Relaxed point defects in Li2Ga2SiTe2S4 (I-42d)

Each is one defect in a periodic cell, named by the atoms that it adds and removes. Nearby atoms may have rearranged, and its site needn't be the most stable one. Unless it was free, the lattice is the bulk crystal's, which may come from another functional.

One interstitial Ga atom (Ga17Li16S32Si8Te16, charge +1), relaxed in r2SCAN:
89
Lattice="0 -12.0077 0 12.0077 0 0 -3.0019 3.0019 14.7176" pbc="T T T"
Si 5.885 -6.121 0.006
Si 11.98 -6.006 0.025
Si 6.03 0.002 0.013
S 7.552 -10.796 0.916
S 1.631 -10.701 0.9
S 4.372 -7.313 0.905
S 10.459 -7.218 0.924
Ga 9.01 -3.007 0.885
S 1.487 -4.841 0.972
S 4.521 -1.168 0.961
S 7.299 -5.013 1.161
S 10.717 -0.997 1.151
Li 5.728 -3.149 1.694
Li 0.284 -2.854 1.679
Li 0.005 -9.002 1.755
Li 6.01 -9.005 1.757
Ga 2.971 -6.067 2.289
Ga 3.041 0.064 2.278
Ga 9.011 -6.121 2.374
Ga 9.003 0.113 2.356
Te 10.567 -4.466 3.613
Te 7.443 -1.53 3.606
Te 4.588 -10.486 3.72
Te 1.421 -7.526 3.726
Te 4.514 -4.569 3.721
Te 1.501 -1.436 3.707
Te 10.567 -10.448 3.76
Te 7.434 -7.554 3.773
Ga 2.999 -9.013 5.13
Ga 3.003 -3 5.096
Ga 9.008 -2.994 5.078
Ga 9.002 -9.004 5.202
Li 0.007 -6.003 5.684
Li 5.994 -6.015 5.723
Li 0.009 0.01 5.68
Li 5.998 0 5.684
S 1.491 -4.175 6.408
S 7.524 -4.188 6.398
S 4.505 -1.816 6.409
S 10.486 -1.796 6.4
S 1.511 -10.193 6.466
S 7.528 -10.234 6.493
S 4.491 -7.84 6.466
S 10.488 -7.789 6.492
Si 6.013 -3.005 7.35
Si 0.005 -8.989 7.401
Si 6.004 -9.034 7.4
Si -0.018 -2.99 7.353
S 1.205 -7.477 8.313
S 7.199 -7.509 8.307
S -1.203 -4.499 8.293
S 4.817 -4.521 8.269
S 1.175 -1.491 8.3
S 7.196 -1.503 8.305
S -1.184 1.51 8.341
S 4.809 1.463 8.328
Li 2.999 -9.023 9.049
Li 9.01 -8.995 9.105
Li 2.995 -3.015 9.056
Li 9.006 -2.991 9.087
Ga -0.005 -5.988 9.621
Ga 6 -6.005 9.607
Ga 0.002 -0.001 9.643
Ga 6.007 -0.023 9.651
Te -1.488 -7.545 11.038
Te 4.481 -7.548 11.001
Te 7.51 -4.454 11.007
Te 1.491 -4.44 11.034
Te 1.537 1.523 11.047
Te 4.518 -1.601 11.058
Te -1.522 -1.529 11.054
Te 7.486 1.57 11.059
Ga 2.981 -6.019 12.42
Ga 9.015 -5.984 12.424
Ga 2.998 -0.066 12.454
Ga 9.018 0.056 12.458
Li 0.036 -9.023 12.942
Li 5.982 -8.901 12.938
Li 6.022 -3.111 12.958
Li -0.029 -2.988 12.959
S 1.832 -7.531 13.756
S 7.847 -7.475 13.768
S -1.839 -4.477 13.763
S 4.155 -4.538 13.775
S 1.781 -1.504 13.838
S 7.797 -1.482 13.765
S -1.776 1.506 13.831
S 4.215 1.483 13.754
Si -2.884 -8.889 14.715

One interstitial Ga atom (Ga17Li16S32Si8Te16, charge +2, atomic moments summing to 0.6 μB), relaxed in r2SCAN:
89
Lattice="0 -12.0077 0 12.0077 0 0 -3.0019 3.0019 14.7176" pbc="T T T"
Li 6.06 -2.915 0.793
S 7.508 -10.791 0.913
S 4.496 -7.217 0.903
S 10.538 -7.225 0.907
S 1.532 -4.808 0.898
S 10.501 -1.212 0.922
S 4.499 -1.133 0.939
S 1.498 -10.811 0.955
S 7.498 -4.849 1.045
Li -0.042 -9.065 1.707
Li 6.005 -8.993 1.716
Li 0.04 -2.986 1.669
Ga 2.904 -6.13 2.166
Ga 8.996 -0.006 2.175
Ga 9.165 -6.051 2.298
Ga 3.004 0.042 2.28
Ga 6.858 -4.34 3.612
Te 4.554 -10.462 3.677
Te 10.473 -10.521 3.671
Te 1.389 -7.552 3.68
Te 7.474 -7.431 3.703
Te 10.65 -4.462 3.691
Te 1.477 -1.517 3.651
Te 7.466 -1.526 3.685
Te 4.273 -4.853 4.015
Ga 2.958 -9.031 5.105
Ga 8.976 -9.012 5.135
Ga 9.174 -2.896 5.123
Ga 2.949 -2.931 5.187
Li 0.025 0.024 5.562
Li 0.037 -6.016 5.744
Li 5.872 0.073 5.692
Li 6.052 -6.149 6.283
S 7.517 -4.154 6.273
S 1.474 -10.207 6.436
S 7.489 -10.235 6.403
S 10.467 -7.813 6.415
S 4.518 -1.808 6.439
S 4.422 -7.902 6.518
S 1.506 -4.159 6.502
S 10.542 -1.713 6.489
Si 5.979 -9.086 7.387
Si -0.034 -9.001 7.371
Si 0.006 -2.956 7.438
Si 6.033 -3.004 7.359
S 4.874 -4.563 8.249
S 1.151 -7.458 8.262
S 7.173 -7.527 8.273
S -1.215 -4.465 8.331
S 7.252 -1.545 8.304
S 4.826 1.392 8.311
S -1.218 1.508 8.322
S 1.208 -1.466 8.366
Li 3.015 -8.98 8.933
Li 3.003 -3.061 9.019
Li 9.015 -8.988 9.118
Li 9.065 -2.954 9.245
Ga -0.015 -5.984 9.647
Ga 6.047 -0.058 9.649
Ga 6.027 -6.036 9.67
Ga 0 0.045 9.653
Te -1.491 -7.57 11.042
Te 4.478 -7.574 11.018
Te 7.54 -4.473 11.034
Te 1.523 -4.423 11.021
Te 4.511 -1.607 11.018
Te 7.516 1.541 11.033
Te 1.535 1.614 11.002
Te -1.456 -1.519 11.096
Ga 3.027 0.019 12.336
Ga 3.011 -5.982 12.42
Ga 9.025 -6.028 12.457
Ga 9.011 0.012 12.466
Li 6.022 -8.996 12.939
Li 6.049 -3.033 12.901
Li 0.012 -9.013 12.984
Li 0.035 -2.999 12.998
S 4.178 1.515 13.748
S 7.815 -7.498 13.786
S 1.799 -7.447 13.757
S -1.785 -4.511 13.751
S 4.221 -4.491 13.778
S 7.81 -1.501 13.775
S 1.862 -1.447 13.79
S -1.8 1.488 13.8
Si 2.983 -8.952 14.682
Si -2.98 -3.007 14.674
Si 3.003 -3.016 14.699
Si -2.997 3 14.715

One interstitial Si atom (Ga16Li16S32Si9Te16, charge +4), relaxed in r2SCAN:
89
Lattice="0 -12.0077 0 12.0077 0 0 -3.0019 3.0019 14.7176" pbc="T T T"
Si 12.002 -0.005 0.004
S 7.532 -10.83 0.842
S 10.519 -7.252 0.808
S 1.487 -4.752 0.799
S 4.469 -1.184 0.838
S 1.527 -10.876 0.972
S 10.471 -1.14 0.973
Li 5.715 -9.305 1.283
S 4.67 -7.019 1.321
S 7.343 -4.986 1.321
Li 6.305 -2.702 1.255
Li 0.167 -8.942 1.429
Li -0.131 -3.038 1.448
Ga 3.036 -0.042 2.259
Ga 8.968 0.04 2.263
Ga 9.353 -6.172 2.389
Ga 2.65 -5.836 2.377
Si 6.007 -6.002 2.768
Te 7.615 -7.815 3.497
Te 4.39 -4.179 3.467
Te 4.55 -10.474 3.617
Te 10.47 -10.327 3.6
Te 1.532 -1.671 3.606
Te 7.455 -1.539 3.618
Te 1.347 -7.544 3.707
Te 10.666 -4.458 3.704
Ga 2.977 -9.043 5.075
Ga 9.036 -2.962 5.073
Ga 2.912 -2.79 5.434
Ga 9.111 -9.242 5.463
Li -0.005 0.001 5.511
Li 5.996 -0.011 5.455
Li 0.004 -5.993 5.755
S 4.54 -7.849 6.295
S 7.497 -4.148 6.333
S 1.458 -10.209 6.351
S 10.547 -1.803 6.368
S 7.441 -10.312 6.503
S 10.462 -7.789 6.532
S 4.552 -1.714 6.519
Li 6.034 -6.011 6.576
S 1.566 -4.211 6.55
Si 0.017 -9.008 7.392
Si 5.939 -9.045 7.39
Si -0.007 -2.996 7.405
Si 6.067 -2.966 7.406
S 1.228 -7.492 8.274
S 7.16 -7.521 8.288
S -1.2 -4.538 8.267
S 4.877 -4.517 8.304
S 1.186 -1.485 8.317
S 7.244 -1.475 8.339
S -1.199 1.502 8.297
S 4.735 1.497 8.33
Li 2.987 -3.032 9.052
Li 9.034 -3.009 9.054
Li 2.972 -9.002 9.211
Li 9.027 -8.991 9.19
Ga 0.003 -6.026 9.621
Ga -0.022 0.009 9.622
Ga 5.998 0.024 9.639
Ga 6.033 -6.022 9.707
Te 7.62 -4.482 10.996
Te 1.502 -4.421 10.99
Te 4.49 -1.585 10.982
Te -1.577 -1.52 10.987
Te -1.425 -7.61 11.064
Te 4.526 -7.576 11.09
Te 1.44 1.565 11.076
Te 7.444 1.613 11.055
Ga 3.006 -0.001 12.328
Ga 9.077 -6.054 12.424
Ga 2.976 -5.995 12.354
Ga 8.948 0.04 12.398
Li 6.079 -3.058 12.758
Li -0.079 -2.939 12.778
Li -0.012 -9.05 13.136
Li 6.022 -8.989 13.121
S 7.764 -1.502 13.725
S 7.854 -7.457 13.808
S 1.815 -7.427 13.783
S -1.758 -4.509 13.751
S 4.207 -4.495 13.766
S 1.798 -1.508 13.765
S -1.859 1.446 13.809
S 4.172 1.431 13.763
Si 3.004 -3 14.56
Si 9.002 -3 14.603
Si 2.996 -9.005 14.651

One interstitial Si atom (Ga16Li16S32Si9Te16, charge +3, atomic moments summing to 0.6 μB), relaxed in r2SCAN:
89
Lattice="0 -12.0077 0 12.0077 0 0 -3.0019 3.0019 14.7176" pbc="T T T"
Si 6.012 -6.006 0.031
S 7.555 -10.854 0.85
S 10.546 -7.255 0.79
S 1.462 -4.754 0.78
S 4.447 -1.164 0.841
S 1.523 -10.837 0.879
S 10.476 -1.176 0.885
Li 5.753 -9.286 1.304
Li 6.258 -2.729 1.295
S 4.693 -7.014 1.486
S 7.33 -4.998 1.485
Li 0.051 -9.026 1.608
Li -0.023 -2.961 1.612
Ga 2.978 -0.005 2.237
Ga 9.03 0.007 2.246
Ga 9.349 -6.194 2.375
Ga 2.666 -5.813 2.362
Si 6.009 -6.004 3.095
Te 4.238 -3.982 3.34
Te 7.778 -8.019 3.361
Te 4.55 -10.5 3.601
Te 7.46 -1.514 3.612
Te 10.618 -10.538 3.681
Te 1.358 -7.503 3.719
Te 10.657 -4.491 3.722
Te 1.384 -1.455 3.681
Ga 2.991 -9.037 5.036
Ga 9.018 -2.972 5.049
Ga 9.127 -9.212 5.307
Ga 2.882 -2.798 5.279
Li 6.001 -0.008 5.537
Li -0.014 0.001 5.745
Li -0.001 -5.992 5.786
S 4.577 -7.857 6.24
S 7.459 -4.147 6.298
S 1.515 -10.186 6.381
S 10.484 -1.83 6.419
S 7.512 -10.297 6.493
S 10.488 -7.816 6.486
Li 6.015 -6.005 6.514
S 1.541 -4.181 6.486
S 4.483 -1.727 6.491
Si 5.982 -9.043 7.337
Si 0.044 -8.995 7.381
Si -0.018 -3.008 7.392
Si 6.008 -2.971 7.354
S 1.25 -7.483 8.284
S 7.167 -7.501 8.256
S -1.181 -4.554 8.288
S 4.841 -4.536 8.265
S 1.168 -1.477 8.294
S 7.193 -1.49 8.303
S -1.161 1.502 8.288
S 4.757 1.516 8.293
Li 2.985 -3.013 8.993
Li 9.032 -2.99 8.996
Li 9.025 -9.001 9.097
Li 2.979 -9.019 9.216
Ga 0.035 -6.024 9.64
Ga -0.014 0.01 9.633
Ga 5.979 0.02 9.613
Ga 6.02 -6.022 9.667
Te -1.436 -7.608 11.032
Te 7.598 -4.473 10.954
Te 1.528 -4.404 11.004
Te 4.476 -1.59 10.979
Te -1.575 -1.529 10.968
Te 7.448 1.603 11.013
Te 4.524 -7.55 11.099
Te 1.456 1.538 11.106
Ga 3 -5.958 12.406
Ga 9.07 -6.037 12.388
Ga 2.997 -0.044 12.388
Ga 8.938 0.025 12.379
Li 6.05 -3.089 12.769
Li -0.052 -2.911 12.796
Li -0.017 -9.002 13.118
Li 6.022 -9.032 13.097
S 7.837 -7.468 13.742
S -1.752 -4.491 13.686
S 7.746 -1.522 13.674
S -1.851 1.458 13.746
S 1.832 -7.418 13.799
S 4.168 1.412 13.791
S 4.197 -4.485 13.869
S 1.822 -1.526 13.868
Si 9.001 -3.002 14.561
Si 3 -9.009 14.669
Si 8.998 -9.008 14.66

S in place of one Li atom (Ga16Li15S33Si8Te16, charge +1), relaxed in r2SCAN:
88
Lattice="0 -12.0077 0 12.0077 0 0 -3.0019 3.0019 14.7176" pbc="T T T"
Si 6.007 -5.995 0.004
Si 0.024 -0.01 0.004
Si 6.054 -0.033 0.019
S 4.482 -7.188 0.921
S 10.481 -7.155 0.924
S 1.517 -4.782 0.882
S 1.561 -10.877 0.95
S 7.545 -10.83 0.976
S 7.494 -4.794 0.971
S 4.565 -1.251 0.951
S 10.548 -1.169 1.024
Li 0.309 -8.799 1.303
Li 5.911 -9.076 1.645
Li -0.111 -3.113 1.659
Li 6.09 -2.973 1.863
Ga 3.019 -5.949 2.228
Ga 8.983 -5.991 2.282
Ga 3.034 -0.106 2.257
Ga 9.037 0.001 2.299
Te 10.442 -10.026 3.463
Te 1.429 -7.452 3.611
Te 1.528 -1.75 3.577
Te 4.532 -10.564 3.685
Te 7.369 -7.503 3.651
Te 4.617 -4.547 3.7
Te 10.547 -4.539 3.721
Te 7.551 -1.46 3.787
S 0.341 0.735 4.734
Ga 3.041 -8.912 4.95
Ga 8.833 -8.921 5.215
Ga 3.057 -3.097 5.153
Ga 9.064 -3.027 5.198
Li -0.027 -6.004 5.709
Li 5.982 -0.034 5.65
Li 6.005 -6.023 5.752
S 1.339 -10.136 6.201
S 4.432 -7.813 6.416
S 4.49 -1.821 6.422
S 7.44 -10.227 6.467
S 10.391 -7.801 6.506
S 1.542 -4.242 6.452
S 7.506 -4.201 6.465
S 10.508 -1.841 6.505
Si -0.171 -9.05 7.432
Si 5.916 -9.02 7.386
Si 0.034 -3.023 7.381
Si 5.995 -2.997 7.386
S 1.181 -7.649 8.281
S 7.123 -7.508 8.294
S -1.129 -4.591 8.291
S 4.795 -4.506 8.319
S 7.167 -1.465 8.301
S -1.263 1.414 8.337
S 4.721 1.493 8.327
S 1.232 -1.541 8.354
Li 9.085 -2.953 8.88
Li 8.964 -8.999 9.123
Li 2.993 -3.039 9.177
Li 3.01 -9.009 9.32
Ga 0.025 -6.072 9.648
Ga 5.996 -5.978 9.65
Ga 5.963 0.004 9.643
Ga 0.017 -0.064 9.651
Te 7.579 -4.443 10.98
Te -1.536 -1.589 11.029
Te 7.485 1.558 11.032
Te -1.489 -7.609 11.062
Te 4.533 -7.528 11.104
Te 1.504 -4.508 11.064
Te 4.498 -1.562 11.061
Te 1.467 1.523 11.094
Ga 9.008 -6.024 12.425
Ga 8.991 -0.004 12.42
Ga 3.012 -6.004 12.514
Ga 3.013 -0.008 12.477
Li 6.043 -3.043 12.922
Li 6.035 -9 12.988
Li -0.007 -3.014 12.993
Li 0.006 -9.007 13.076
S 7.833 -7.492 13.81
S -1.837 -4.529 13.805
S 4.217 -4.501 13.805
S 1.809 -1.507 13.767
S 7.787 -1.465 13.768
S -1.825 1.473 13.768
S 4.243 1.49 13.768
S 1.844 -7.503 13.856
Si 8.984 -2.967 14.697

S in place of one Li atom (Ga16Li15S33Si8Te16, charge +3), loosely relaxed in r2SCAN:
88
Lattice="0 -12.0077 0 12.0077 0 0 -3.0019 3.0019 14.7176" pbc="T T T"
Si 6.017 -6.062 0.042
Si 11.946 -11.981 0.054
S 7.405 -10.824 0.811
S 10.573 -7.215 0.781
S 1.558 -4.794 0.936
S 4.383 -1.203 0.924
S 4.505 -7.187 1.044
S 7.516 -4.912 1.059
S 10.464 -1.147 1.054
S 1.343 -10.84 1.194
Li 11.655 -3.245 1.309
Li 5.523 -9.329 1.369
Li 0.464 -8.64 1.403
Li 6.008 -2.986 1.438
Ga 9.139 -6.089 2.153
Ga 8.836 0.013 2.159
Ga 3.017 -5.963 2.334
Ga 2.967 0.005 2.295
Te 10.085 -9.937 3.312
Te 7.91 -8.158 3.284
Te 1.503 -1.963 3.507
Te 7.374 -1.469 3.636
Te 4.455 -10.52 3.737
Te 1.447 -7.438 3.738
Te 10.575 -4.598 3.659
Te 4.646 -4.451 3.665
Ga 8.912 -3.082 4.87
S -0.043 -0.63 4.946
Ga 2.941 -8.97 5.179
Ga 3.182 -3.059 5.252
Ga 9.01 -9.027 5.565
Li 5.968 0.035 5.588
Li 0.093 -5.977 5.755
Li 5.675 -5.713 6.115
S -1.214 -1.888 6.065
S 4.59 -7.838 6.357
S 7.598 -4.139 6.423
S 1.496 -10.162 6.478
S 1.673 -4.226 6.546
S 4.568 -1.743 6.506
S 7.488 -10.29 6.585
S 10.517 -7.729 6.558
Si 0.215 -2.971 7.44
Si 6.115 -2.93 7.415
Si 0.031 -8.983 7.451
Si 5.98 -9.014 7.462
S 1.188 -7.403 8.317
S 4.922 -4.491 8.29
S -1.17 -4.346 8.26
S 7.206 -7.514 8.357
S 7.292 -1.455 8.384
S 1.282 -1.418 8.352
S 4.786 1.481 8.356
S -1.201 1.554 8.383
Li 2.95 -9.01 9.079
Li 3.067 -3 9.133
Li 8.993 -9.009 9.264
Li 9.003 -2.999 9.327
Ga 6.024 -6.021 9.703
Ga -0.007 -5.917 9.656
Ga 0 0.039 9.658
Ga 6.022 0.019 9.7
Te 4.439 -7.56 11.025
Te -1.496 -7.512 11.03
Te 1.509 -4.372 11.049
Te 7.497 -4.456 11.118
Te 4.554 -1.598 11.072
Te -1.477 -1.498 11.104
Te 1.54 1.54 11.06
Te 7.459 1.616 11.122
Ga 2.956 -5.993 12.427
Ga 3.005 -0.07 12.434
Ga 9.019 -6.016 12.477
Ga 9.022 0.088 12.454
Li -0.03 -9.06 12.906
Li 5.898 -8.938 13.03
Li 0.05 -2.942 13.023
Li 6.021 -3.029 13.065
S 1.715 -7.497 13.751
S 7.792 -7.474 13.813
S 4.177 -4.556 13.795
S -1.73 -4.521 13.771
S 7.866 -1.451 13.784
S 4.127 1.438 13.809
S 1.853 -1.492 13.878
S -1.835 1.538 13.871
Si -2.914 -2.973 14.652
Si 2.892 2.959 14.65

S in place of one Li atom (Ga16Li15S33Si8Te16, charge -1), loosely relaxed in r2SCAN:
88
Lattice="0 -12.0077 0 12.0077 0 0 -3.0019 3.0019 14.7176" pbc="T T T"
Si 6.011 -5.998 0.005
Si 11.99 -5.945 0.018
Si 0.037 -0.012 0.016
S 1.569 -10.842 0.918
S 7.504 -10.825 0.932
S 4.494 -7.179 0.94
S 10.487 -7.136 0.948
S 7.509 -4.794 0.946
S 4.525 -1.219 0.919
S 1.488 -4.766 0.972
S 10.556 -1.204 0.975
Li 0.171 -8.886 1.477
Li 6.037 -8.986 1.746
Li 6.044 -2.97 1.762
Li 0.102 -2.901 1.942
Ga 2.995 -5.984 2.279
Ga 8.999 -5.962 2.307
Ga 3.044 -0.044 2.287
Ga 9.052 0.023 2.285
Te 10.563 -10.255 3.415
Te 4.572 -10.474 3.663
Te 1.46 -7.512 3.67
Te 7.434 -7.459 3.703
Te 4.543 -4.466 3.655
Te 10.56 -4.471 3.727
Te 7.463 -1.483 3.665
Te 1.46 -1.338 3.814
Ga 2.978 -9.043 5.122
Ga 9.033 -9 5.059
Ga 8.949 -3.008 5.128
Ga 2.994 -2.949 5.068
S 10.605 -0.261 5.37
Li 0.011 -6.044 5.649
Li 5.921 -6.005 5.565
Li 6.007 0.008 5.594
S 1.517 -10.252 6.403
S 7.555 -10.211 6.389
S 10.515 -7.86 6.436
S 4.511 -7.836 6.42
S 7.432 -4.258 6.394
S 1.533 -4.211 6.394
S 4.516 -1.815 6.429
S 10.314 -1.934 6.688
Si 0.036 -9.072 7.347
Si 6.045 -9.019 7.332
Si 0.058 -3.052 7.401
Si 5.987 -3.036 7.371
S 1.214 -7.512 8.267
S 7.217 -7.509 8.297
S -1.151 -4.547 8.348
S 7.212 -1.556 8.318
S 1.227 -1.53 8.318
S 4.862 1.47 8.276
S 4.789 -4.51 8.358
S -1.151 1.54 8.438
Li 3.01 -9.048 8.985
Li 9.049 -8.964 9.073
Li 9.069 -2.987 9.144
Li 3.013 -2.99 9.181
Ga 0.048 -6.059 9.635
Ga 6.012 -6.026 9.626
Ga 0.043 -0.023 9.63
Ga 6.046 -0.022 9.61
Te 4.505 -7.574 11.03
Te 7.525 -4.471 11.038
Te 1.571 1.527 11.025
Te 7.543 1.552 11.004
Te -1.481 -7.564 11.069
Te 1.51 -4.475 11.064
Te -1.45 -1.561 11.075
Te 4.557 -1.557 11.058
Ga 9.029 0.009 12.437
Ga 3.019 -6.021 12.467
Ga 9.024 -6.006 12.471
Ga 3.054 -0.003 12.463
Li 0.033 -9.047 12.963
Li 6.034 -9.013 12.958
Li 0.027 -3.043 13.022
Li 6.041 -3.05 13.008
S 7.81 -1.48 13.733
S 1.814 -7.526 13.751
S 7.841 -7.51 13.79
S -1.826 -4.5 13.842
S 4.206 -4.519 13.801
S 1.83 -1.505 13.752
S -1.787 1.49 13.759
S 4.239 1.491 13.78
Si 3.019 2.991 14.71

S in place of one Li atom (Ga16Li15S33Si8Te16, charge -3), loosely relaxed in r2SCAN:
88
Lattice="0 -12.0077 0 12.0077 0 0 -3.0019 3.0019 14.7176" pbc="T T T"
Si 5.982 -6.085 0.015
Si 0.048 -5.841 0.004
Si 6.02 -0.052 0.001
S 10.532 -7.139 0.8
S 7.489 -10.828 0.947
S 7.52 -4.886 0.919
S 10.58 -1.165 0.866
S 1.555 -10.789 0.965
S 4.484 -7.237 1.008
S 4.527 -1.215 0.99
S 1.482 -4.696 1.084
Li -0.059 -9.015 1.622
Li 6.11 -2.977 1.654
Li 5.955 -9.071 1.769
Li -0.02 -2.92 1.968
Ga 9.021 -6.079 2.226
Ga 9.063 0.008 2.22
Ga 2.984 -6.002 2.31
Ga 3.01 -0.022 2.306
Te 10.591 -10.475 3.559
Te 7.446 -7.574 3.606
Te 4.548 -4.435 3.629
Te 7.536 -1.56 3.639
Te 4.542 -10.5 3.733
Te 1.452 -7.557 3.681
Te 10.56 -4.666 3.69
Te 1.411 -1.362 3.795
Ga 9.023 -9.062 5.032
Ga 8.996 -3.17 5.067
Ga 2.953 -2.968 5.065
Ga 2.977 -9.011 5.212
Li 5.993 -6.017 5.439
Li 6.038 -0.06 5.607
Li 0.163 -6.24 5.905
S 10.566 -1.998 6.172
S 7.439 -10.178 6.37
S 10.419 -7.91 6.415
S 4.541 -7.744 6.396
S 1.558 -4.26 6.358
S 7.441 -4.274 6.398
S 4.496 -1.827 6.4
S 1.61 -10.212 6.551
S -1.379 0.83 7.032
Si 0.007 -3.079 7.257
Si -0.203 -9.287 7.404
Si 5.988 -8.962 7.375
Si 5.982 -3.028 7.353
S 1.131 -7.37 8.021
S 7.206 -1.5 8.229
S -1.195 -4.528 8.271
S 1.097 -1.59 8.302
S 4.814 1.517 8.313
Li 9.113 -9.667 8.415
S 7.232 -7.548 8.367
S 4.807 -4.485 8.371
Li 2.673 -9.189 8.884
Ga -0.434 0.093 9.012
Li 8.984 -3.049 9.069
Li 3.028 -2.898 9.199
S -0.644 -9.637 9.479
Ga 0.062 -6.044 9.508
Ga 6.041 0.01 9.621
Ga 6.008 -6.048 9.66
Te -1.544 -1.437 10.848
Te 7.578 1.639 10.919
Te 4.441 -7.62 10.984
Te 1.552 -4.476 10.99
Te 1.663 1.233 11.029
Te -1.504 -7.348 11.122
Te 7.439 -4.398 11.067
Te 4.71 -1.629 11.119
Ga 2.979 -6.068 12.426
Ga 9.044 0.087 12.362
Ga 9.086 -5.791 12.485
Ga 3.173 -0.061 12.502
Li 0.14 -9.1 12.579
Li 0.049 -2.86 12.667
Li 6.043 -8.972 12.977
Li 6.087 -3.069 13.186
S 1.8 -7.596 13.73
S -1.734 1.593 13.652
S 7.894 -7.404 13.778
S 4.169 -4.593 13.796
S -1.718 -4.269 13.757
S 1.865 -1.569 13.761
S 7.858 -1.37 13.754
S 4.303 1.43 13.929
Si -2.919 -8.946 14.665

S in place of one Li atom (Ga16Li15S33Si8Te16, charge +2, atomic moments summing to 0.6 μB), loosely relaxed in r2SCAN:
88
Lattice="0 -12.0077 0 12.0077 0 0 -3.0019 3.0019 14.7176" pbc="T T T"
Si 11.994 0.001 0.016
S 7.457 -10.775 0.892
S 10.493 -7.236 0.89
S 7.53 -4.855 0.924
S 1.51 -4.826 0.95
S 1.452 -10.835 1.047
S 4.468 -7.182 0.953
S 4.459 -1.186 0.981
S 10.496 -1.162 1.002
Li 11.625 -3.269 1.337
Li 0.241 -8.814 1.566
Li 6.082 -2.956 1.566
Li 5.879 -9.051 1.676
Ga 8.982 -6.094 2.233
Ga 8.939 0.047 2.192
Ga 3.014 -5.985 2.298
Ga 3.001 0.041 2.282
Te 10.436 -10.262 3.529
Te 1.523 -1.924 3.494
Te 10.558 -4.591 3.631
Te 4.634 -4.468 3.65
Te 7.42 -7.577 3.665
Te 1.447 -7.434 3.731
Te 7.424 -1.423 3.658
Te 4.479 -10.501 3.753
Ga 8.913 -3.088 4.864
S -0.023 -0.654 5.02
Ga 2.952 -8.951 5.171
Ga 8.929 -8.947 5.239
Ga 3.178 -3.09 5.243
Li 5.981 0.061 5.646
Li 0.035 -6.018 5.759
Li 6.015 -5.971 5.878
S -1.234 -1.891 6.123
S 7.609 -4.14 6.423
S 1.493 -10.152 6.45
S 7.5 -10.217 6.486
S 4.495 -7.81 6.47
S 10.464 -7.788 6.467
S 1.656 -4.253 6.518
S 4.568 -1.769 6.477
Si -0.03 -9.004 7.391
Si 5.99 -9.011 7.421
Si 0.226 -2.995 7.444
Si 6.101 -2.958 7.406
S 7.202 -7.491 8.319
S 1.138 -7.431 8.273
S 4.904 -4.506 8.274
S -1.175 -4.356 8.259
S -1.221 1.5 8.336
S 4.82 1.469 8.337
S 7.288 -1.475 8.363
S 1.297 -1.449 8.358
Li 2.977 -8.978 8.963
Li 8.985 -9.019 9.129
Li 3.087 -3.021 9.187
Li 8.984 -3.015 9.339
Ga -0.025 -5.953 9.634
Ga 0.01 0.042 9.645
Ga 6.012 -6.021 9.679
Ga 6.036 0.004 9.682
Te 4.444 -7.568 11.01
Te -1.543 -7.514 11.004
Te 1.55 1.579 11.015
Te 7.451 -4.454 11.14
Te 1.489 -4.429 11.05
Te 4.549 -1.559 11.097
Te -1.459 -1.515 11.095
Te 7.502 1.588 11.093
Ga 2.958 -6.023 12.44
Ga 2.998 -0.005 12.444
Ga 8.99 -6.015 12.478
Ga 9.022 0.039 12.461
Li -0.013 -9.016 12.878
Li 5.935 -8.966 12.999
Li 0.02 -3.012 13.046
Li 5.968 -2.984 13.147
S 1.74 -7.494 13.783
S 7.802 -7.501 13.808
S -1.793 -4.549 13.815
S 4.148 -4.538 13.778
S 1.805 -1.475 13.799
S 7.84 -1.473 13.814
S -1.797 1.513 13.815
S 4.153 1.48 13.832
Si 2.942 -8.997 14.708
Si -2.986 -3.022 14.713
Si 2.98 -3.013 14.709
